Relaxed structures: I4/mmm Pt2Si(101) on R-3m PtTe(0001)

7 cells of Pt2Si(101) on 7 of PtTe(0001), with [3-1-3] along [41-50]; the film is strained by +0.6% and −3.9% in the plane and +2.0% along its normal. The learned potential PET-MAD placed the film on the substrate, for up to three pairs of terminations. DFT then relaxed up to 6 Å on each side of the interface, with the rest of the substrate held and the rest of the film rigid, and the same atoms of each slab alone.

The interface (84 Pt, 28 Si and 28 Te atoms), relaxed in r2SCAN+rVV10:
140
Lattice="-1.98 10.2883 0 -7.92 -6.8589 0 0 0 38.4" pbc="T T F"
Te -5.946 -3.432 6.969
Te -7.926 -0.002 6.969
Te -3.966 -0.002 6.969
Te -0.006 -0.003 6.969
Te -5.946 3.427 6.969
Te -1.986 3.427 6.969
Te -3.966 6.856 6.969
Pt -7.925 -4.575 8.204
Pt -5.945 -1.146 8.204
Pt -1.985 -1.146 8.204
Pt -7.925 2.284 8.204
Pt -3.965 2.284 8.204
Pt -5.945 5.713 8.204
Pt -1.985 5.713 8.204
Pt -7.924 -2.288 9.691
Pt -3.964 -2.288 9.691
Pt -5.944 1.142 9.691
Pt -1.984 1.142 9.691
Pt -7.924 4.571 9.691
Pt -3.964 4.571 9.691
Pt -1.984 8.001 9.691
Te -5.944 -3.429 10.944
Te -7.924 0 10.944
Te -3.964 0 10.944
Te -0.004 0 10.944
Te -5.944 3.43 10.944
Te -1.984 3.43 10.944
Te -3.964 6.859 10.944
Te -1.985 -1.1 13.643
Te -7.894 -4.553 13.714
Te -5.912 -1.134 13.665
Te -7.944 2.325 13.706
Te -3.992 2.271 13.657
Te -5.957 5.699 13.717
Te -1.986 5.729 13.734
Pt -7.874 -2.26 14.933
Pt -3.942 -2.281 14.902
Pt -5.966 1.157 14.912
Pt -1.979 1.171 14.899
Pt -3.985 4.529 14.934
Pt -2.016 8.061 14.934
Pt -7.926 4.582 15.016
Pt -3.967 0.019 16.325
Pt -7.956 0.045 16.382
Pt -1.947 3.456 16.368
Pt -3.968 6.834 16.367
Pt -5.895 -3.378 16.452
Pt -0.062 0.044 16.473
Pt -5.94 3.396 16.482
Te -1.989 5.734 17.584
Te -7.866 -4.462 17.672
Te -2.132 -1.229 17.651
Te -5.965 -0.951 17.664
Te -3.806 2.234 17.657
Te -8.03 2.318 17.682
Te -5.906 5.67 17.682
Pt -6.82 -3.6 20.077
Pt -3.096 -2.091 20.085
Pt -6.224 0.297 20.097
Pt -2.597 1.812 20.089
Pt -9.322 2.774 20.081
Pt -5.673 4.273 20.076
Pt -1.992 5.718 20.146
Si -4.536 -3.907 20.793
Si -7.652 -1.489 20.8
Si -3.97 0.003 20.792
Si -0.31 1.474 20.786
Si -7.078 2.448 20.808
Si -3.427 3.935 20.797
Si -2.819 7.849 20.79
Pt -5.381 -1.837 21.717
Pt -1.677 -0.3 21.716
Pt -8.475 0.644 21.735
Pt -4.859 2.143 21.721
Pt -1.17 3.578 21.736
Pt -7.936 4.58 21.715
Pt -4.26 6.074 21.732
Pt -7.642 -1.488 23.344
Pt -3.972 -0.003 23.313
Pt -3.421 3.921 23.343
Pt -2.831 7.847 23.343
Pt -0.288 1.47 23.356
Pt -7.092 2.449 23.357
Pt -6.514 6.358 23.356
Si -5.38 -1.804 24.172
Si -1.709 -0.331 24.174
Si -8.492 0.641 24.177
Si -4.819 2.117 24.177
Si -1.146 3.584 24.178
Si -7.928 4.568 24.173
Si -4.25 6.041 24.178
Pt -6.796 -3.602 25.016
Pt -3.119 -2.132 25.016
Pt -6.23 0.318 25.016
Pt -2.553 1.787 25.016
Pt -9.342 2.767 25.016
Pt -5.665 4.237 25.016
Pt -1.988 5.707 25.016
Pt -5.335 -1.921 26.672
Pt -1.658 -0.451 26.672
Pt -8.447 0.529 26.672
Pt -4.769 1.999 26.672
Pt -1.092 3.468 26.672
Pt -7.881 4.448 26.672
Pt -4.204 5.918 26.672
Si -6.749 -3.72 27.508
Si -3.072 -2.25 27.508
Si -6.184 0.2 27.508
Si -2.507 1.67 27.508
Si -9.295 2.649 27.508
Si -5.618 4.119 27.508
Si -1.941 5.589 27.508
Pt -8.159 -5.527 28.346
Pt -7.593 -1.608 28.346
Pt -3.916 -0.138 28.346
Pt -7.027 2.312 28.346
Pt -3.35 3.781 28.346
Pt -6.462 6.231 28.346
Pt -2.784 7.701 28.346
Pt -6.741 -3.738 29.945
Pt -3.064 -2.268 29.945
Pt -6.176 0.181 29.945
Pt -2.498 1.651 29.945
Pt -9.287 2.631 29.945
Pt -5.61 4.101 29.945
Pt -1.933 5.57 29.945
Si -8.157 -5.532 30.915
Si -7.592 -1.613 30.915
Si -3.914 -0.143 30.915
Si -7.026 2.306 30.915
Si -3.349 3.776 30.915
Si -6.46 6.226 30.915
Si -2.783 7.695 30.915
Pt -5.329 -1.941 31.472
Pt -1.652 -0.471 31.472
Pt -8.44 0.509 31.472
Pt -4.763 1.979 31.472
Pt -1.086 3.449 31.472
Pt -7.874 4.428 31.472
Pt -4.197 5.898 31.472

The strained slab of I4/mmm Pt2Si(101) alone (56 Pt and 28 Si atoms), relaxed in r2SCAN+rVV10:
84
Lattice="-1.98 10.2883 0 -7.92 -6.8589 0 0 0 25.6" pbc="T T F"
Pt -6.799 -3.601 7.171
Pt -3.122 -2.131 7.171
Pt -6.233 0.319 7.171
Pt -2.556 1.789 7.171
Pt -9.345 2.768 7.171
Pt -5.667 4.238 7.171
Pt -1.99 5.708 7.171
Si -4.538 -3.928 7.747
Si -7.649 -1.478 7.747
Si -3.972 -0.008 7.747
Si -0.295 1.461 7.747
Si -7.083 2.441 7.747
Si -3.406 3.911 7.747
Si -2.841 7.83 7.747
Pt -5.384 -1.806 8.684
Pt -1.707 -0.336 8.684
Pt -8.496 0.644 8.684
Pt -4.819 2.113 8.684
Pt -1.141 3.583 8.684
Pt -7.93 4.563 8.684
Pt -4.253 6.033 8.684
Pt -7.644 -1.485 10.29
Pt -3.966 -0.015 10.29
Pt -0.29 1.455 10.29
Pt -7.078 2.434 10.29
Pt -3.401 3.904 10.29
Pt -6.512 6.354 10.29
Pt -2.835 7.824 10.29
Si -5.378 -1.816 11.136
Si -1.701 -0.346 11.136
Si -8.49 0.634 11.136
Si -4.813 2.104 11.136
Si -1.135 3.573 11.136
Si -7.924 4.553 11.136
Si -4.247 6.023 11.136
Pt -6.791 -3.616 11.973
Pt -3.113 -2.146 11.973
Pt -6.225 0.303 11.973
Pt -2.548 1.773 11.973
Pt -9.336 2.753 11.973
Pt -5.659 4.223 11.973
Pt -1.982 5.692 11.973
Pt -5.33 -1.935 13.629
Pt -1.653 -0.465 13.629
Pt -8.441 0.515 13.629
Pt -4.764 1.984 13.629
Pt -1.087 3.454 13.629
Pt -7.875 4.434 13.629
Pt -4.198 5.904 13.629
Si -6.744 -3.734 14.465
Si -3.067 -2.264 14.465
Si -6.178 0.185 14.465
Si -2.501 1.655 14.465
Si -9.29 2.635 14.465
Si -5.613 4.105 14.465
Si -1.935 5.575 14.465
Pt -8.153 -5.542 15.302
Pt -7.587 -1.622 15.302
Pt -3.91 -0.152 15.302
Pt -7.022 2.297 15.302
Pt -3.345 3.767 15.302
Pt -6.456 6.217 15.302
Pt -2.779 7.686 15.302
Pt -6.736 -3.752 16.902
Pt -3.059 -2.283 16.902
Pt -6.17 0.167 16.902
Pt -2.493 1.637 16.902
Pt -9.281 2.617 16.902
Pt -5.604 4.086 16.902
Pt -1.927 5.556 16.902
Si -8.152 -5.547 17.872
Si -7.586 -1.627 17.872
Si -3.909 -0.158 17.872
Si -7.02 2.292 17.872
Si -3.343 3.762 17.872
Si -6.455 6.211 17.872
Si -2.777 7.681 17.872
Pt -5.323 -1.955 18.428
Pt -1.646 -0.485 18.428
Pt -8.435 0.495 18.428
Pt -4.758 1.964 18.428
Pt -1.08 3.434 18.428
Pt -7.869 4.414 18.428
Pt -4.192 5.884 18.428
